Relaxed surfaces of Ba8TiZr3S14Se2 (P4mm)

Miller indices refer to the conventional cell with roughly a = 6.9 Å, c = 16.1 Å. A slab's termination, or an adsorbate's site, needn't be the most stable one. Unless it was free, the lattice is the bulk crystal's, which may come from another functional.

A (100) slab (16 Ba, 28 S, 4 Se, 2 Ti and 6 Zr atoms), relaxed in r2SCAN+rVV10 with the first 24 atoms held:
56
Lattice="6.9106 0 0 0 16.1214 0 0 0 29.6697" pbc="T T F"
Ba 0 0.017 13.086
Zr 3.455 2.501 13.086
Ba 0 4.669 13.086
S 3.455 5.024 13.086
Se 0 8.023 13.086
Ba 3.455 8.017 13.086
S 3.455 11.012 13.086
Ba 0 11.387 13.086
Zr 3.455 13.515 13.086
S 3.455 16.113 13.086
S 1.731 13.653 14.811
S 5.179 13.653 14.811
S 1.683 2.458 14.859
S 5.228 2.458 14.859
Ba 3.455 0.017 16.542
S 0 0.062 16.542
Ti 0 2.605 16.542
Ba 3.455 4.669 16.542
S 0 4.977 16.542
Ba 0 8.044 16.542
Se 3.455 8.023 16.542
S 0 11.071 16.542
Ba 3.455 11.387 16.542
Zr 0 13.65 16.542
S 4.788 13.631 8.106
S 4.987 2.467 8.168
S 0.335 0.062 9.37
Zr 6.695 13.651 9.498
Ti 6.646 2.483 9.611
S 0.126 4.856 9.712
S 0.131 11.126 9.677
Ba 3.595 -0.001 9.82
Ba 3.558 4.756 9.82
Ba 3.568 11.269 9.779
Ba 0.076 8.002 9.857
Se 3.542 8.007 9.864
S 1.931 2.441 11.123
S 1.997 13.63 11.072
S 5.435 2.338 11.512
S 5.468 13.765 11.549
S 1.91 2.35 18.066
S 2.006 13.782 18.1
S 5.408 2.444 18.355
S 5.408 13.669 18.534
Se 0.087 8.036 19.746
Ba 0.103 0.006 19.794
Ba 0.043 4.786 19.777
Ba 3.52 8.044 19.779
Ba 0.083 11.301 19.804
S 3.643 4.946 19.95
S 3.596 11.134 19.977
Zr 3.18 2.476 20.097
Zr 3.228 13.627 20.153
S 3.837 0.025 20.412
S 1.291 2.504 21.5
S 1.302 13.637 21.515

A (210) slab (32 Ba, 56 S, 8 Se, 4 Ti and 12 Zr atoms), relaxed in r2SCAN+rVV10 with the first 32 atoms held:
112
Lattice="15.4526 0 0 0 16.1214 0 0 0 28.2424" pbc="T T F"
S 2.338 13.664 12.496
S 2.316 2.469 12.561
S 10.039 2.469 12.554
S 10.104 13.664 12.576
Zr 12.362 2.472 13.328
Ba 4.636 4.735 13.328
S 12.362 5.05 13.328
Se 4.636 8.098 13.328
Ba 12.362 8.077 13.328
S 12.362 11.144 13.328
Ba 4.636 11.452 13.328
Ti 12.362 13.517 13.328
Ba 4.636 16.105 13.328
S 12.362 16.06 13.328
S 6.955 2.469 14.096
S 14.685 2.469 14.103
S 14.62 13.664 14.081
S 6.934 13.664 14.161
S 1.545 0.008 14.874
Zr 1.545 2.607 14.874
Ba 9.272 4.735 14.874
S 1.545 5.109 14.874
Ba 1.545 8.105 14.874
Se 9.272 8.098 14.874
S 1.545 11.098 14.874
Ba 9.272 11.452 14.874
Zr 1.545 13.62 14.874
Ba 9.272 16.105 14.874
S 3.858 2.469 15.645
S 11.61 13.664 15.586
S 11.588 2.469 15.651
S 3.923 13.664 15.666
S 4.408 2.543 7.836
S 11.448 13.589 8.024
S 13.624 0.152 8.166
S 13.135 4.781 8.267
Zr 13.929 2.496 8.692
Zr 13.666 13.558 8.739
Ba 6.099 4.883 9.034
Ba 13.596 7.979 9.004
S 13.82 11.07 8.969
Ba 6.205 0.164 9.084
Se 6.039 8.102 9.131
Ba 6.139 11.249 9.14
S 8.533 2.555 9.271
S 0.737 2.689 9.313
S 8.307 13.576 9.31
S 0.852 13.753 9.303
Zr 3.19 2.542 9.863
S 3.149 16.078 10.113
S 3.16 11.266 10.209
Ba 10.811 11.482 10.305
Ti 2.877 13.643 10.33
Ba 10.803 15.936 10.278
Ba 10.777 4.734 10.407
S 3.199 5.062 10.403
Ba 3.183 8.119 10.489
Se 10.862 8.074 10.465
S 5.28 13.741 10.84
S 13.002 2.377 10.881
S 13.269 13.892 11.088
S 5.352 2.44 11.164
Zr 7.751 2.574 11.633
Ba 0.162 0.048 11.712
Se 15.412 8.017 11.696
Ba 15.44 11.473 11.673
Zr 7.688 13.622 11.703
S 7.814 0.016 11.779
Ba 0.147 4.663 11.799
S 7.756 5.095 11.82
Ba 7.775 8.088 11.858
S 7.689 11.081 11.859
Ba 13.894 4.794 16.279
Ba 6.134 8.091 16.321
Ba 13.753 15.953 16.287
S 6.217 5.053 16.372
Se 13.909 8.124 16.363
S 6.153 11.133 16.372
Ba 13.817 11.513 16.42
S 6.12 16.067 16.451
Zr 6.191 2.45 16.57
Ti 6.191 13.526 16.558
S 8.49 13.656 17.033
S 0.447 2.145 17.172
S 0.757 13.901 17.229
S 8.555 2.448 17.536
Se 3.088 8.071 17.721
Ba 10.735 8.081 17.696
S 10.803 11.112 17.797
Ba 3.148 11.466 17.779
S 10.703 0 17.934
Ba 3.14 4.631 17.93
Zr 11.024 2.494 17.972
S 10.789 4.995 17.96
Ba 3 0.042 18.106
Zr 10.818 13.581 18.334
S 5.44 13.571 18.785
S 5.452 2.602 18.939
S 0.112 5.212 18.988
Se 7.873 8.099 19.046
Ba 0.267 8.162 19.037
S 13.229 13.861 18.977
Ba 7.705 4.974 19.081
Ba 7.828 11.303 19.128
Ba 7.693 15.887 19.111
S 0.297 11.108 19.212
Ti 0.012 13.353 19.303
S 12.985 2.255 19.441
Zr 15.414 2.867 19.407
S 2 2.253 20.335
S 9.552 13.598 20.338
S 1.45 14.433 20.491

A (110) slab (24 Ba, 42 S, 6 Se, 3 Ti and 9 Zr atoms), relaxed in r2SCAN+rVV10 with the first 28 atoms held:
84
Lattice="9.7731 0 0 0 16.1214 0 0 0 28.0799" pbc="T T F"
S 4.887 2.458 12.787
S 0 13.653 12.845
Ba 2.443 0.017 12.85
Ba 7.33 0.017 12.85
S 0 2.458 12.914
Ba 2.443 4.669 12.85
Ba 7.33 4.669 12.85
Se 2.443 8.023 12.85
Se 7.33 8.023 12.85
Ba 2.443 11.387 12.85
Ba 7.33 11.387 12.85
S 4.887 13.653 12.855
S 0 0.062 15.293
S 2.38 2.458 15.293
Zr 4.887 2.501 15.293
S 7.393 2.458 15.293
Ti 0 2.605 15.293
S 0 4.977 15.293
S 4.887 5.024 15.293
Ba 0 8.044 15.293
Ba 4.887 8.017 15.293
S 4.887 11.012 15.293
S 0 11.071 15.293
Zr 4.887 13.515 15.293
Zr 0 13.65 15.293
S 2.448 13.653 15.293
S 7.325 13.653 15.293
S 4.887 16.113 15.293
S 0 13.571 7.739
S 4.887 13.593 7.741
S 0 2.547 7.795
S 4.887 2.525 7.891
Ba 2.456 0.025 8.319
Ba 7.317 0.025 8.319
Ba 2.44 4.836 8.329
Ba 7.333 4.836 8.329
Ba 2.458 11.244 8.292
Ba 7.315 11.244 8.292
Se 2.45 8.038 8.386
Se 7.323 8.038 8.386
Ti 4.887 2.566 10.248
Zr 0 13.555 10.227
Zr 4.887 13.62 10.235
Zr 0 2.526 10.306
S 4.887 0.057 10.35
S 2.504 2.439 10.428
S 7.269 2.439 10.428
S 4.887 4.95 10.413
S 0 11.054 10.402
S 4.887 11.078 10.406
S 2.442 13.684 10.419
S 7.331 13.684 10.419
S 0 16.118 10.353
S 0 5.035 10.451
Ba 0 8.044 10.534
Ba 4.887 8.026 10.535
S 0 2.309 17.719
Se 2.445 8.027 17.68
Se 7.328 8.027 17.68
S 4.887 2.295 17.799
Ba 2.442 4.604 17.806
Ba 7.331 4.604 17.806
Ba 2.438 11.468 17.837
Ba 7.335 11.468 17.837
S 0 13.813 17.847
S 4.887 13.793 17.828
Ba 2.454 0 18.14
Ba 7.319 0 18.14
Ba 0 8.037 19.747
Ba 4.887 8.021 19.746
S 4.887 4.941 19.912
S 0 5.034 19.922
S 0 11.035 19.903
S 4.887 11.048 19.896
Ti 4.887 2.565 20.029
Zr 0 2.525 20.102
Zr 0 13.54 20.229
Zr 4.887 13.599 20.223
S 0 0.008 20.414
S 4.887 0.04 20.354
S 2.524 2.517 20.367
S 7.249 2.517 20.367
S 2.441 13.534 20.662
S 7.332 13.534 20.662

A (100) slab (24 Ba, 42 S, 6 Se, 3 Ti and 9 Zr atoms), relaxed in r2SCAN+rVV10 with the first 32 atoms held:
84
Lattice="6.9106 0 0 0 16.1214 0 0 0 36.5803" pbc="T T F"
S 1.731 13.653 14.811
S 5.179 13.653 14.811
S 1.683 2.458 14.859
S 5.228 2.458 14.859
Ba 3.455 0.017 16.542
S 0 0.062 16.542
Ti 0 2.605 16.542
Ba 3.455 4.669 16.542
S 0 4.977 16.542
Ba 0 8.044 16.542
Se 3.455 8.023 16.542
S 0 11.071 16.542
Ba 3.455 11.387 16.542
Zr 0 13.65 16.542
S 1.683 2.458 18.225
S 5.228 2.458 18.225
S 1.731 13.653 18.273
S 5.179 13.653 18.273
Ba 0 0.017 19.997
Zr 3.455 2.501 19.997
Ba 0 4.669 19.997
S 3.455 5.024 19.997
Se 0 8.023 19.997
Ba 3.455 8.017 19.997
S 3.455 11.012 19.997
Ba 0 11.387 19.997
Zr 3.455 13.515 19.997
S 3.455 16.113 19.997
S 1.731 13.653 21.721
S 5.179 13.653 21.721
S 1.683 2.458 21.77
S 5.228 2.458 21.77
S 4.739 13.664 8.092
S 4.921 2.511 8.176
S 0.362 0.111 9.214
Zr 6.657 13.72 9.462
Ti 6.593 2.471 9.602
S 0.067 11.181 9.701
Ba 3.571 0.037 9.788
Ba 3.56 4.806 9.843
S 0.066 4.858 9.762
Ba 3.568 11.271 9.765
Ba 0.072 8.031 9.944
Se 3.528 8.031 9.94
S 1.976 13.668 11.013
S 1.9 2.466 11.119
S 5.424 2.214 11.525
S 5.474 13.955 11.532
Zr 3.386 2.508 13.05
S 3.56 11.086 13.024
Zr 3.415 13.601 12.988
Ba 0.032 4.633 13.08
S 3.571 5.025 13.096
Ba 0.033 11.468 13.065
S 3.378 0.001 13.203
Se 0.048 8.048 13.162
Ba 3.499 8.054 13.216
Ba 0.073 0.033 13.28
Ba 3.525 0.031 23.265
S 6.844 0.052 23.343
Ba 0.039 8.026 23.32
Se 3.495 8.037 23.384
Ti 6.815 2.512 23.515
Ba 3.476 4.607 23.454
S 0.071 4.919 23.469
S 0.095 11.106 23.498
Ba 3.49 11.47 23.5
Zr 6.868 13.658 23.541
S 1.89 2.212 24.984
S 2.002 13.951 25.031
S 5.363 2.407 25.297
S 5.381 13.673 25.487
Se 0.068 8.03 26.578
Ba 3.513 8.04 26.601
Ba 0.073 0.006 26.746
Ba 0.03 4.797 26.664
Ba 0.073 11.268 26.735
S 3.589 4.916 26.819
S 3.529 11.163 26.86
Zr 3.124 2.441 27.03
Zr 3.178 13.67 27.104
S 3.849 0.026 27.485
S 1.229 2.513 28.418
S 1.242 13.627 28.442
